Relaxed surfaces of Ta2BN (Cmcm)

Miller indices refer to the conventional cell with roughly a = 3.2 Å, b = 17.8 Å, c = 3.1 Å. A slab's termination, or an adsorbate's site, needn't be the most stable one. Unless it was free, the lattice is the bulk crystal's, which may come from another functional.

A (010) slab (2 B, 2 N and 4 Ta atoms), relaxed in RPBE:
8
Lattice="3.1318 0 0 0 3.1804 0 0 0 21.9409" pbc="T T F"
N 0.783 0 7.404
Ta 2.349 1.59 7.776
Ta 0.783 0 9.674
B 2.349 1.59 10.466
B 0.783 1.59 11.475
Ta 2.349 0 12.267
Ta 0.783 1.59 14.165
N 2.349 0 14.537

A (010) slab with CO added as an adsorbate (8 B, 1 C, 8 N, 1 O and 16 Ta atoms), relaxed in RPBE with the first 16 atoms held:
34
Lattice="0 6.3609 0 -6.2636 -3.1804 0 0 0 21.9409" pbc="T T F"
N -5.481 0 6.154
N -2.349 0 6.154
N -5.481 3.18 6.154
N -2.349 3.18 6.154
Ta -3.915 -1.59 6.526
Ta -3.915 1.59 6.526
Ta -0.783 1.59 6.526
Ta -0.783 4.771 6.526
Ta -5.481 0 8.424
Ta -2.349 0 8.424
Ta -5.481 3.18 8.424
Ta -2.349 3.18 8.424
B -3.915 -1.59 9.216
B -3.915 1.59 9.216
B -0.783 1.59 9.216
B -0.783 4.771 9.216
B -5.481 -1.59 10.189
B -5.481 1.59 10.233
B -2.357 1.59 10.244
B -2.341 4.771 10.244
Ta -3.925 -0.009 11.018
Ta -0.773 0.009 11.018
Ta -3.925 3.189 11.018
Ta -0.773 3.172 11.018
Ta -5.481 1.59 12.891
Ta -2.352 1.591 12.892
Ta -2.346 4.771 12.892
Ta -5.481 -1.59 13.074
N -3.882 0.04 13.243
N -0.816 -0.04 13.243
N -3.882 3.14 13.243
N -0.816 3.221 13.243
C -5.481 -1.589 15.204
O -5.481 -1.589 16.365
